Relaxed structures: BaSi on amorphous Al2O3

The learned potential PET-MAD made the oxide and the electrode by melting and quenching. DFT then relaxed the atoms toward forces of 0.1 eV/Å.

A periodic stack of oxide and electrode (Al58Ba16O87Si15), relaxed in r2SCAN:
176
Lattice="10.5 0 0 0 10.5 0 0 0 27.2407" pbc="T T T"
O 9.542 2.615 0.238
O 1.548 6.895 0.213
Al 2.303 3.22 0.315
O 7.144 6.918 0.42
O 3.956 2.534 0.548
O 9.592 8.57 0.541
Al 9.002 10.327 0.5
Al 5.411 1.46 0.648
O 9.779 6.03 0.577
O 0.947 4.156 1.057
Al 5.82 5.97 1.108
O 1.552 1.5 1.238
O 4.192 6.53 1.434
Al 8.203 7.895 1.4
O 3.252 9.409 1.399
O 7.549 9.486 1.549
Al 0.721 5.821 1.659
Al 9.762 2.437 1.988
O 9.191 0.745 2.053
O 6.333 1.373 2.176
O 6.49 5.229 2.521
O 8.443 3.52 2.57
Al 7.532 0.134 2.873
Al 1.554 1.185 2.941
O 1.83 6.464 2.895
O 8.143 7.168 3.015
Al 2.932 9.598 3.025
Al 8.38 5.282 3.101
Al 3.532 6.687 3.051
Al 7.025 2.64 3.213
O 10.146 5.558 3.258
O 0.472 2.486 3.416
O 1.151 9.978 3.413
O 3.213 0.809 3.581
O 3.571 8.239 3.936
O 4.045 5.348 4.065
O 7.831 1.388 4.218
O 5.779 3.307 4.238
Al 5.866 5.108 4.198
O 6.745 9.512 4.19
Al 0.825 6.282 4.381
Al 7.327 7.832 4.428
O 7.731 4.942 4.734
O 5.987 6.777 4.926
Al 0.772 3.167 5.051
Al 0.773 9.552 5.112
O 1.504 4.861 5.314
O 1.157 7.796 5.278
Al 3.183 0.99 5.38
O 2.067 2.241 5.687
Al 3.314 5.033 5.688
Al 3.135 8.302 5.715
Al 5.997 10.156 5.741
O 4.922 1.113 5.832
Al 8.501 1.433 5.856
Al 5.581 2.795 5.93
O 9.7 2.941 5.905
O 8.239 7.883 5.921
O 2.404 9.938 5.857
O 9.883 10.377 5.857
Al 8.358 4.162 6.163
O 4.894 8.873 6.299
O 3.594 6.689 6.418
O 7.269 2.78 6.515
O 4.496 4.033 6.468
Al 5.356 7.16 6.551
O 7.482 0.072 6.654
Al 8.771 9.341 6.804
O 8.89 5.348 7.294
Al 8.191 6.93 7.582
O 6.436 6.879 7.857
O 9.054 8.369 8.22
Ba 0.285 4.134 8.65
Ba 5.301 7.389 10.327
Ba 10.473 8.869 10.415
Si 10.406 1.768 10.809
Si 9.045 5.612 10.944
Ba 5.218 2.609 10.995
Si 8.831 3.357 11.632
Si 1.993 1.454 11.968
Si 7.964 7.41 11.997
Si 3.612 10.289 11.96
Ba 1.188 4.628 12.773
Si 4.386 5.319 12.793
Si 9.441 8.017 13.73
Ba 9.577 0.944 13.887
Ba 5.851 8.583 13.981
Ba 7.381 4.986 14.172
Ba 2.091 8.484 14.355
Ba 3.715 2.12 14.747
Si 4.045 5.776 15.031
Si 10.264 6.389 15.269
Si 5.026 4.499 16.808
Si 0.728 1.434 16.92
Si 8.984 5.591 17.038
Si 6.765 6.202 17.283
Ba 9.346 8.737 17.348
Si 2.215 10.232 17.327
Ba 1.484 4.677 17.502
Ba 4.085 7.835 17.782
Ba 8.167 2.711 17.902
Ba 4.347 1.893 18.875
O 2.588 6.465 19.519
Al 7.049 5.935 19.669
O 10.33 8.17 19.989
O 6.621 2.133 20.108
Ba 0.615 0.406 20.27
O 5.536 4.983 20.364
O 7.34 7.624 20.437
Al 3.946 5.821 20.528
Al 1.193 7.118 20.5
O 8.042 4.667 20.553
Al 9.826 4.221 20.807
O 8.535 10.166 20.86
Al 8.904 8.411 21.018
O 0.458 5.619 21.149
Al 7.239 0.814 21.181
Al 6.644 3.642 21.199
O 4.497 7.38 21.304
Al 5.99 8.309 21.465
O 5.837 10.132 21.637
O 3.027 5.283 21.936
O 1.814 7.967 21.963
O 7.687 2.137 22.341
O 4.948 2.216 22.409
O 10.018 3.928 22.642
Al 1.281 4.931 22.665
O 9.366 7.927 22.675
Al 3.149 6.908 22.759
O 6.423 4.34 22.869
O 6.699 7.684 22.928
Al 4.838 0.359 23.004
Al 8.983 2.74 23.439
Al 6.264 5.988 23.43
O 3.127 0.968 23.466
Al 3.584 2.719 23.496
O 2.006 3.472 23.502
Al 0.468 7.792 23.518
Al 6.249 2.635 23.804
O 1.593 6.383 23.762
O 4.051 9.191 23.794
O 4.592 6.522 23.918
O 0.904 9.56 23.997
O 10.253 1.667 24.16
Al 8.142 8.024 24.173
O 5.999 0.812 24.26
Al 2.565 10.054 24.32
O 8.428 9.835 24.444
O 7.798 2.817 24.742
O 7.506 6.272 24.682
Al 0.879 2.976 24.782
O 4.72 3.232 24.76
Al 4.968 8.011 24.799
Al 10.009 10.477 24.764
O 9.933 7.627 25.121
O 6.512 8.606 25.323
O 0.091 4.318 25.444
Al 6.829 10.342 25.509
O 1.808 2.263 26.081
O 2.621 10.181 26.085
Al 7.282 5.753 26.296
O 3.99 7.822 26.292
O 10.417 0.076 26.501
Al 7.932 2.605 26.534
Al 4.751 3.691 26.493
O 7.884 0.724 26.646
O 5.611 5.263 26.735
O 8.171 4.406 26.769
O 3.163 4.659 26.778
Al 10.45 7.379 26.776
Al 1.462 0.739 26.908
O 5.302 10.482 26.91
O 6.22 2.696 26.961
Al 9.928 4.341 27.027
Al 3.201 6.404 27.094
Al 3.908 9.441 27.084

A periodic stack of oxide and electrode (Al58Ba16O87Si15), relaxed in r2SCAN:
176
Lattice="10.5 0 0 0 10.5 0 0 0 27.0037" pbc="T T T"
O 7.161 10.47 0.07
O 9.461 0.886 0.272
O 6.861 2.595 0.43
O 2.131 2.022 0.542
O 1.931 10.027 0.569
O 6.625 7.649 0.739
Al 0.037 10.038 0.929
Al 1.887 7.954 0.972
Al 7.867 1.256 1.078
O 4.839 3.694 1.246
O 3.768 7.985 1.218
O 10.41 3.256 1.306
Al 6.643 4.305 1.26
Al 1.09 4.794 1.505
O 0.275 8.452 1.768
Al 2.095 0.96 1.916
O 1.792 6.473 1.994
O 10.054 5.453 2.265
O 6.187 5.72 2.42
O 0.511 0.561 2.547
Al 9.346 3.87 2.518
Al 6.95 7.312 2.473
O 8.217 0.933 2.723
Al 3.845 3.424 2.683
O 7.62 3.854 2.671
O 2.321 4.236 2.669
Al 10.333 7.095 2.853
Al 4.121 8.166 2.949
O 3.382 1.661 3.01
O 8.549 7.434 3.299
O 5.852 8.496 3.275
Al 9.679 1.159 3.611
Al 2.263 5.746 3.73
O 3.4 9.532 3.887
O 9.768 2.938 3.96
Al 6.492 4.659 3.955
O 3.766 6.759 4.002
O 4.77 3.979 4.115
O 0.899 6.799 4.293
Al 3.951 0.72 4.387
O 5.714 0.579 4.765
Al 6.102 9.337 4.85
O 6.582 6.277 4.932
Al 8.298 7.039 5.102
O 7.215 3.476 5.192
O 2.25 4.576 5.158
O 9.621 0.491 5.268
Al 8.981 3.782 5.333
O 9.073 5.468 5.255
Al 4.924 6.692 5.406
O 7.578 8.837 5.57
Al 3.137 9.165 5.711
Al 6.393 2.016 5.772
Al 3.827 3.992 5.872
O 4.827 8.454 5.858
O 3.166 0.44 5.976
O 9.71 7.866 6.012
Al 0.727 7.004 6.054
Al 9.141 9.493 6.14
O 4.799 2.516 6.325
O 2.02 8.154 6.5
O 10.092 3.074 6.58
Al 1.18 4.07 6.573
O 4.456 5.507 6.576
Al 9.348 1.425 6.919
O 7.574 1.503 6.928
O 2.584 3.166 7.159
O 0.93 5.682 7.192
Al 3.557 1.633 7.433
O 9.471 10.302 7.679
Ba 3.092 6.625 8.499
Ba 6.867 10.438 9.082
Ba 7.129 5.18 9.21
Ba 0.378 9.856 9.758
Si 8.294 7.789 10.466
Si 5.952 7.908 10.994
Ba 3.8 3.01 11.09
Si 4.655 5.963 11.289
Ba 0.59 6.271 12.109
Si 6.524 2.213 12.856
Ba 4.183 10.019 12.97
Ba 8.489 9.951 13.171
Ba 7.291 5.569 13.436
Si 1.186 9.009 13.914
Si 4.589 2.798 14.194
Si 8.302 2.444 14.654
Ba 3.807 6.418 14.701
Si 9.935 7.527 14.706
Si 6.219 1.266 15.096
Ba 1.42 2.47 15.469
Si 6.159 9.396 15.541
Si 0.369 5.563 15.648
Si 8.784 4.225 16.189
Si 8.214 8.13 16.283
Si 7.115 5.892 16.685
Ba 1.281 8.692 17.216
Si 2.033 5.425 17.361
Ba 8.344 0.837 17.512
Ba 4.971 3.597 17.817
Ba 5.655 8.108 18.388
Al 2.527 1.187 18.833
Ba 9.588 5.717 18.926
O 1.7 10.229 19.369
O 6.934 1.577 19.878
O 3.979 1.609 19.988
O 9.432 0.617 20.341
O 7.969 7.974 20.399
O 9.521 3.447 20.524
O 5.166 9.665 20.506
O 1.546 1.957 20.615
O 4.391 4.136 20.554
Al 5.474 0.892 20.664
Al 8.4 2.081 20.723
Al 0.741 0.2 20.764
Al 8.858 9.441 20.853
Al 3.206 2.88 21.014
O 5.178 7.029 21.118
O 0.035 8.939 21.109
Al 0.551 3.226 21.337
Al 6.986 7.034 21.454
O 1.937 4.303 21.604
O 6.935 5.223 21.629
Al 5.116 5.278 21.563
Al 4.358 8.6 21.6
O 2.683 8.921 22.125
O 5.639 1.21 22.411
O 7.931 2.47 22.434
O 8.009 10 22.367
O 0.73 0.212 22.662
Al 0.903 8.899 22.714
O 3.486 2.708 22.841
Al 7.818 4.22 22.838
O 0.282 2.783 23.058
Al 2.897 4.361 23.104
O 7.146 7.529 23.095
Al 7.322 0.978 23.321
O 4.461 5.243 23.254
O 4.795 8.733 23.332
O 9.263 4.991 23.483
Al 8.397 8.681 23.504
O 10.016 8.138 23.635
Al 0.11 1.238 23.946
Al 4.636 1.739 23.87
Al 3.21 9.357 23.882
Al 0.17 4.189 24.086
O 1.767 4.993 24.312
O 8.923 0.778 24.442
O 7.017 4.414 24.423
Al 6.04 8.169 24.429
O 1.685 8.719 24.425
O 3.427 0.481 24.573
O 6.134 0.95 24.731
Al 5.329 5.014 24.897
O 7.579 9.014 25.031
O 4.732 3.265 25.256
Al 0.17 7.904 25.345
O 1.07 1.538 25.419
Al 8.543 4.84 25.405
O 6.171 6.684 25.412
O 9.901 3.676 25.596
O 9.175 6.607 25.71
O 4.975 8.87 25.833
Al 2.299 5.668 25.927
Al 8.624 10.318 25.96
O 4.031 5.947 26.077
Al 2.6 0.835 26.23
Al 5.674 10.463 26.15
O 9.98 9.203 26.339
O 1.45 7.155 26.409
Al 7.63 6.891 26.515
Al 0.605 2.797 26.746
O 4.419 0.982 26.898
Al 5.137 2.6 26.872
O 1.584 4.43 26.869
Al 4.913 7.406 26.881
O 7.569 5.133 26.968

A periodic stack of oxide and electrode (Al58Ba16O87Si15), relaxed in r2SCAN:
176
Lattice="10.5 0 0 0 10.5 0 0 0 27.775" pbc="T T T"
O 3.7 1.822 0.026
O 8.826 8.682 0.146
O 0.89 0.081 0.529
O 6.534 0.286 0.536
O 8.797 1.971 0.576
O 6.242 7.646 0.585
Al 7.148 9.118 0.822
Al 7.033 6.118 0.868
Al 9.969 7.511 0.888
Al 10.302 1.302 1.193
Al 4.012 6.315 1.404
Al 2.247 9.279 1.412
Al 2.832 1.822 1.58
O 5.57 5.292 1.631
O 8.592 6.662 1.776
Al 7.617 1.128 1.911
O 0.966 8.003 1.859
O 1.121 2.115 2.219
O 3.669 8.015 2.163
O 2.962 0.192 2.349
O 3.754 3.115 2.301
O 6.619 2.446 2.479
O 2.796 5.531 2.533
O 7.41 9.734 2.518
Al 5.455 3.7 2.59
O 9.382 0.931 2.72
Al 1.707 6.828 3.078
Al 8.935 6.27 3.413
O 0.197 6.037 3.566
Al 0.211 1.463 3.715
Al 3.064 4.036 3.705
Al 4.199 8.3 3.854
Al 2.882 0.519 4.1
O 8.626 4.656 4.086
Al 7.369 9.06 4.116
O 4.781 4.409 4.175
O 8.581 7.699 4.401
O 5.893 7.98 4.415
O 2.621 7.531 4.46
O 1.179 0.154 4.56
O 3.22 2.146 4.652
Al 0.038 4.628 4.682
O 10.478 2.775 4.839
O 4 9.851 4.771
O 1.849 4.563 4.968
O 7.386 10.348 5.411
Al 8.11 4.486 5.795
Al 5.021 4.79 5.879
O 5.912 2.556 6.014
O 6.653 5.435 6.142
Al 9.19 7.343 6.091
Al 4.195 2.243 6.153
O 9.565 5.55 6.161
O 4.393 6.501 6.19
Al 2.72 7.227 6.216
Al 6.019 7.267 6.157
Al 0.881 9.823 6.216
Al 7.267 1.536 6.43
O 10.44 8.414 6.489
Al 10.325 2.291 6.567
O 8.54 2.85 6.568
Al 4.011 9.824 6.608
O 3.762 3.869 6.788
Al 2.07 4.483 6.809
O 7.646 7.853 6.843
O 2.476 8.951 6.803
O 5.417 8.866 6.998
Al 7.074 9.538 7.017
O 0.305 0.713 7.083
O 3.784 0.92 7.182
O 1.874 6.147 7.227
O 0.88 3.374 7.424
O 7.311 0.51 7.88
Ba 2.106 1.583 9.338
Ba 1.015 7.631 9.337
Ba 9.604 4.125 9.505
Ba 7.964 10.129 10.483
Ba 5.344 6.322 10.604
Si 2.144 4.902 10.684
Si 10.176 1.757 11.528
Si 8.415 6.136 11.535
Si 0.592 10.015 11.655
Si 0.331 5.706 12.088
Si 1.183 3.45 12.26
Si 7.262 7.709 12.808
Si 9.449 0.227 13.256
Ba 8.953 3.437 14.108
Ba 2.161 1.058 14.223
Ba 2.762 5.416 14.434
Ba 10.231 7.784 14.381
Ba 6.178 10.04 14.646
Ba 6.362 5.669 15.128
Si 9.702 0.328 15.61
Si 2.935 8.754 15.732
Si 4.824 2.619 15.797
Si 1.064 9.787 16.875
Si 9.103 5.35 17.005
Si 4.526 7.678 17.04
Si 3.38 3.54 17.249
Ba 8.518 8.464 17.698
Ba 0.069 2.444 18.006
Ba 4.043 0.197 18.348
Ba 1.647 6.631 18.605
Ba 6.125 5.101 18.67
O 9.225 1.348 19.933
Al 8.534 10.247 20.545
O 6.834 3.41 20.643
O 10.3 9.554 20.791
O 2.69 9.719 20.752
Al 8.225 2.371 20.902
O 7.21 6.243 20.865
O 10.065 6.575 20.924
O 3.279 6.636 21.035
O 4.776 1.363 21.181
O 1.462 1.868 21.279
Al 8.749 5.467 21.294
O 5.387 8.864 21.299
Al 1.198 10.46 21.317
Al 3.604 8.355 21.403
O 3.802 3.7 21.527
O 9.413 3.677 21.45
Al 5.499 2.99 21.614
Al 6.807 7.759 21.649
O 7.475 0.89 21.662
Al 3.184 1.999 21.726
Al 5.905 0.055 21.817
Al 9.917 8.111 21.764
O 8.259 8.691 21.967
Al 3.088 5.265 22.109
Al 0.491 3.203 22.174
O 1.333 4.818 22.462
O 8.858 5.761 23.121
O 1.091 10.246 23.059
O 0.478 7.668 23.192
O 3.315 8.23 23.164
O 6.298 7.317 23.342
O 3.184 1.561 23.425
O 5.663 2.888 23.363
Al 0.157 5.942 23.403
O 5.542 0.026 23.535
O 4.092 5.515 23.63
O 0.552 2.561 23.822
Al 4.587 7.241 23.935
Al 1.716 8.698 24.087
Al 1.665 0.999 24.206
Al 7.541 6.332 24.244
Al 4.777 1.545 24.309
Al 5.173 4.246 24.453
O 6.511 5.161 24.948
O 0.338 5.316 25.064
Al 5.881 9.678 25.088
O 2.348 10.056 25.124
O 4.189 3.062 25.339
Al 0.517 3.401 25.449
O 2.205 7.323 25.42
O 4.837 8.195 25.447
O 8.622 6.926 25.558
O 7.476 9.437 25.585
O 5.119 0.607 25.835
O 0.039 9.257 25.841
O 1.492 1.758 25.943
Al 8.915 8.678 26.082
O 9.441 3.646 26.225
Al 9.353 5.501 26.417
Al 2.933 2.749 26.495
O 1.887 4.159 26.539
Al 1.653 5.951 26.473
Al 3.465 7.933 26.539
Al 1.373 10.119 26.616
O 6.452 2.787 27.077
Al 8.066 3.252 27.321
Al 5.522 1.39 27.352
O 0.122 6.35 27.45
O 2.737 9.182 27.512
O 7.998 5.056 27.613
O 3.268 6.45 27.552

A periodic stack of oxide and electrode (Al58Ba16O87Si15), relaxed in r2SCAN:
176
Lattice="10.5 0 0 0 10.5 0 0 0 26.7051" pbc="T T T"
Al 3.903 2.121 0.038
O 8.478 5.675 0.123
O 7.869 0.263 0.15
O 7.391 3.016 0.235
Al 4.377 5.171 0.67
Al 7.178 7.022 0.767
O 4.798 3.414 0.894
O 5.425 6.505 0.924
O 2.632 5.359 1.024
O 4.007 0.794 1.213
O 3.298 8.539 1.212
Al 1.681 7.599 1.338
O 0.171 6.389 1.447
Al 2.416 10.194 1.399
Al 0.231 2.122 1.456
Al 6.399 3.147 1.739
O 6.566 8.544 1.767
Al 8.008 0.529 1.861
O 1.026 3.546 1.985
Al 4.856 8.065 2.024
O 1.6 1.149 2.124
O 1.014 9.133 2.088
O 6.49 1.441 2.387
O 9.29 1.754 2.42
O 7.928 6.646 2.425
Al 1.614 5.128 2.589
Al 4.864 0.792 2.747
O 8.791 9.705 2.698
O 6.338 4.405 2.887
Al 9.592 6.263 2.879
O 2.139 6.834 2.967
Al 7.748 8.347 3.088
Al 2.192 2.506 3.211
O 4.758 9.611 3.2
Al 10.468 9.194 3.539
O 2.84 4.167 3.562
O 4.783 7.02 3.591
O 3.815 1.739 3.838
O 0.129 5.217 3.846
Al 6.038 5.713 3.999
O 9.438 7.711 3.985
Al 9.788 1.55 4.113
O 0.867 2.34 4.443
Al 2.886 7.306 4.486
O 6.99 8.416 4.741
O 10.307 10.475 4.732
Al 5.33 9.128 4.795
O 1.387 8.481 4.939
O 8.322 1.425 5.054
Al 3.473 4.522 5.162
O 7.457 5.795 5.234
O 5.124 5.018 5.41
O 5.465 0.267 5.578
Al 0.571 5.289 5.565
O 2.348 5.876 5.553
Al 8.415 7.334 5.6
O 3.835 8.512 5.572
Al 4.187 1.689 5.657
Al 6.883 1.354 6.064
O 5.756 2.684 6.128
Al 2.44 9.504 6.097
O 2.631 0.74 6.166
Al 1.386 2.227 6.151
O 3.062 3.118 6.155
Al 9.193 0.206 6.304
Al 6.687 4.351 6.288
O 10.077 6.544 6.299
Al 0.299 8.139 6.442
O 9.178 8.863 6.472
O 0.546 3.878 6.628
O 10.394 1.46 6.986
O 8.073 3.595 7.111
O 7.717 0.487 7.315
O 1.476 8.918 7.443
Al 9.704 3.146 7.693
Ba 6.297 9.151 8.396
Ba 2.909 4.448 8.764
Ba 1.155 0.253 9.277
Ba 7.032 2.74 9.943
Si 10.417 3.386 10.13
Si 5.461 6.246 10.053
Ba 8.745 6.721 10.595
Si 8.525 10.209 10.843
Si 9.691 1.591 11.722
Si 10.455 9.547 11.994
Si 6.028 5.068 12.099
Ba 2.71 6.613 12.336
Ba 5.85 8.851 12.531
Ba 2.247 1.23 13.203
Ba 8.902 4.375 13.778
Si 5.955 6.032 14.281
Ba 8.915 0.204 14.682
Si 2.269 4.59 14.926
Si 3.512 8.864 14.968
Si 7.439 7.804 15.089
Si 3.789 6.407 15.297
Ba 5.219 2.901 15.468
Si 1.71 10.088 15.947
Si 5.764 9.346 15.982
Ba 0.266 6.945 16.184
Si 8.457 3.314 16.925
Si 3.136 5.134 17.177
Ba 1.113 2.429 17.545
Ba 6.357 5.992 17.543
Ba 3.392 8.704 18.217
O 10.014 6.354 18.622
Ba 7.525 0.104 18.827
Al 9.118 4.781 18.825
O 10.003 0.824 19.773
O 2.334 0.856 19.834
O 7.817 5.49 19.788
Al 10.065 7.434 19.966
O 10.069 3.733 20.21
O 1.032 8.562 20.164
Al 0.895 10.396 20.264
O 7.541 2.391 20.418
Al 9.252 2.187 20.594
O 4.521 2.982 20.582
O 8.765 8.33 20.68
Al 3.048 2.067 20.848
Al 6.19 3.135 21.154
O 2.24 3.663 21.223
Al 7.128 6.044 21.241
O 0.436 6.308 21.184
Al 0.696 4.504 21.302
O 6.152 7.591 21.284
O 3.287 6.245 21.363
Al 3.917 4.542 21.511
O 5.818 4.867 21.477
Al 1.865 7.499 21.531
O 3.321 8.704 21.638
O 7.087 10.364 21.602
Al 7.506 8.709 21.882
Al 4.543 7.419 22.033
O 1.137 0.031 22.058
O 9.241 1.583 22.331
O 3.551 1.233 22.406
Al 2.821 10.129 22.541
O 8.259 6.361 22.587
Al 7.524 1.073 22.766
O 6.194 2.272 22.77
O 0.098 4.664 22.968
Al 10.071 6.423 22.997
Al 0.048 0.79 23.219
O 0.988 7.668 23.169
O 4.175 3.975 23.269
Al 4.57 2.245 23.503
O 4.746 6.856 23.616
O 7.518 8.636 23.667
O 0.779 2.166 24.121
O 2.85 9.457 24.157
Al 4.91 5.314 24.304
Al 10.419 3.701 24.411
Al 7.732 7.012 24.406
O 7.804 0.711 24.485
O 0.305 10.23 24.623
O 9.503 6.644 24.675
Al 1.24 8.668 24.696
O 6.658 5.372 24.843
O 8.79 3.308 24.916
O 4.299 1.511 25.099
Al 7.164 9.62 25.378
Al 3.886 10.183 25.414
Al 1.121 1.189 25.623
O 5.445 9.618 25.555
O 0.598 4.779 25.693
O 3.839 4.94 25.668
Al 8.383 1.712 25.909
Al 7.764 4.405 25.863
O 7.555 7.932 26.003
O 1.065 7.655 26.191
O 2.278 0.003 26.326
O 2.26 2.655 26.341
Al 2.195 4.423 26.268
Al 10.19 6.306 26.314
O 10.181 1.69 26.559

A periodic stack of oxide and electrode (Al58Ba16O87Si15), relaxed in r2SCAN:
176
Lattice="10.5 0 0 0 10.5 0 0 0 25.8055" pbc="T T T"
O 10.401 10.198 0.029
O 7.991 8.554 0.219
Al 10.191 3.396 0.349
O 7.124 6.141 0.695
Al 0.342 6.423 0.768
O 9.295 1.956 0.966
O 1.512 3.331 0.988
O 2.036 6.53 1.023
O 6.795 3.518 1.135
O 4.263 4.729 1.105
O 4.739 1.771 1.225
Al 7.486 1.856 1.195
O 10.072 4.944 1.334
O 2.626 9.534 1.325
O 6.88 0.219 1.469
Al 5.132 10.411 1.53
Al 10.114 0.485 1.59
O 0.143 7.979 1.729
Al 7.495 9.107 1.84
Al 5.175 3.35 1.857
O 5.722 8.629 1.967
Al 3.11 5.656 2.086
O 1.085 1.124 2.211
Al 1.962 8.153 2.189
Al 7.196 6.128 2.485
O 9.055 9.959 2.705
Al 2.532 0.248 2.846
Al 1.626 2.878 2.751
O 3.33 7.249 2.917
O 8.002 7.664 2.87
O 7.721 2.027 3.031
Al 9.817 4.775 3.069
Al 9.668 8.087 3.241
O 4.325 10.455 3.154
O 8.091 4.791 3.258
Al 4.953 7.761 3.304
O 2.44 4.617 3.37
O 5.699 6.146 3.422
O 5.546 3.511 3.568
O 1.664 9.368 3.642
O 0.105 3.315 3.654
O 10.302 6.325 3.671
O 2.699 1.861 3.757
Al 7.339 3.417 4.149
Al 8.313 0.857 4.212
Al 5.106 4.809 4.748
Al 5.143 10.37 4.736
O 10.04 0.592 4.88
O 5.125 8.578 4.881
O 6.869 0.184 4.989
O 10.092 8.375 5.011
Al 0.734 9.748 5.12
Al 10.306 2.351 5.18
Al 2.556 5.087 5.182
O 8.513 2.526 5.293
O 4.003 6.14 5.414
Al 10.262 6.569 5.414
Al 2.961 2.143 5.473
O 3.712 3.741 5.606
O 6.619 4.457 5.609
O 4.047 0.719 5.909
O 1.216 5.819 6.029
O 1.304 2.506 6.071
O 8.761 6.34 6.168
Al 4.741 7.513 6.272
O 1.648 9.783 6.559
Ba 8.006 8.87 6.788
Al 7.372 5.547 6.865
O 6.201 6.913 7.041
Ba 6.357 2.308 7.4
O 3.896 8.512 7.413
Al 3.192 10.218 7.383
Ba 1.571 7.442 8.216
Ba 0.911 3.326 8.636
Si 8.227 4.663 9.001
Si 7.524 0.22 9.511
Ba 5.441 7.31 9.703
Si 8.202 2.508 10.115
Ba 0.068 0.182 10.5
Si 2.581 5.48 10.479
Si 6.893 4.34 11.047
Ba 4.893 1.426 11.129
Ba 9.388 6.809 11.379
Si 7.311 9.567 11.61
Si 4.53 4.835 11.786
Si 2.418 3.549 11.889
Ba 9.778 2.959 13.166
Si 9.082 9.931 13.289
Si 7.019 0.611 13.497
Ba 2.249 6.277 13.804
Ba 6.337 7.781 14.141
Ba 6.387 3.851 14.478
Si 9.169 6.111 14.487
Si 9.726 8.35 14.961
Si 0.162 4.986 15.831
Ba 2.287 2.81 16.186
Si 4.455 5.663 16.3
Si 9.307 3.134 16.404
Ba 8.227 0.265 16.564
Ba 2.295 7.964 17.321
Ba 8.536 6.505 17.696
Al 3.93 4.746 18.406
O 2.888 3.342 18.648
Al 8.761 3.485 18.79
O 7.469 4.561 19.34
O 9.908 8.379 19.253
O 4.189 8.734 19.252
O 6.71 7.279 19.444
O 7.194 9.937 19.499
O 10.483 3.375 19.64
O 8.351 1.968 19.716
O 1.973 7.273 19.687
Al 5.831 8.731 19.737
O 1.08 1.203 20.02
Al 1.896 2.914 20.007
O 4.522 5.275 20.013
Al 6.305 5.664 19.997
Al 8.706 9.166 20.146
O 9.951 5.824 20.173
Al 0.349 7.26 20.275
Al 7.109 0.987 20.446
Al 9.961 1.775 20.521
O 5.525 1.524 20.575
Al 3.249 8.059 20.574
O 9.401 0.084 21.026
O 1.949 4.426 21.113
Al 0.11 4.54 21.143
Al 1.929 0.542 21.399
O 2.898 1.981 21.396
O 5.612 8.786 21.518
O 2.474 9.38 21.481
Al 3.513 5.119 21.689
O 8.271 8.46 21.71
Al 4.549 2.126 21.836
O 6.509 5.921 21.796
O 10.184 2.83 21.962
O 3.605 6.945 21.969
O 0.493 7.535 22.081
O 4.812 3.84 22.188
O 7.216 0.431 22.326
Al 6.892 7.591 22.426
Al 8.872 10.007 22.632
O 7.697 3.236 22.824
Al 6.391 4.444 22.753
O 10.01 5.19 22.805
Al 1.307 8.904 22.837
Al 5.708 9.995 22.809
O 0.976 0.178 22.878
O 4.849 1.009 23.258
Al 9.69 6.882 23.31
Al 9.517 3.612 23.393
Al 7.55 1.674 23.631
O 9.797 8.892 23.675
O 9.127 0.939 23.798
O 3.163 5.362 23.82
O 7.885 6.788 23.805
Al 3.582 7.086 23.781
O 6.372 8.747 23.836
O 2.522 8.552 24.186
Al 0.328 0.859 24.407
O 6.06 4.551 24.478
O 0.48 2.744 24.581
O 3.843 3.017 24.894
O 4.947 6.846 24.911
Al 4.374 4.858 25.027
O 2.092 0.882 25.086
Al 4.917 1.537 25.115
O 6.715 1.697 25.133
O 8.865 3.981 25.057
O 10.282 7.003 25.067
Al 6.735 7.465 25.134
Al 2.194 2.63 25.305
Al 9.629 8.664 25.421
Al 2.899 9.843 25.426
O 4.585 10.292 25.584
Al 7.338 4.602 25.672
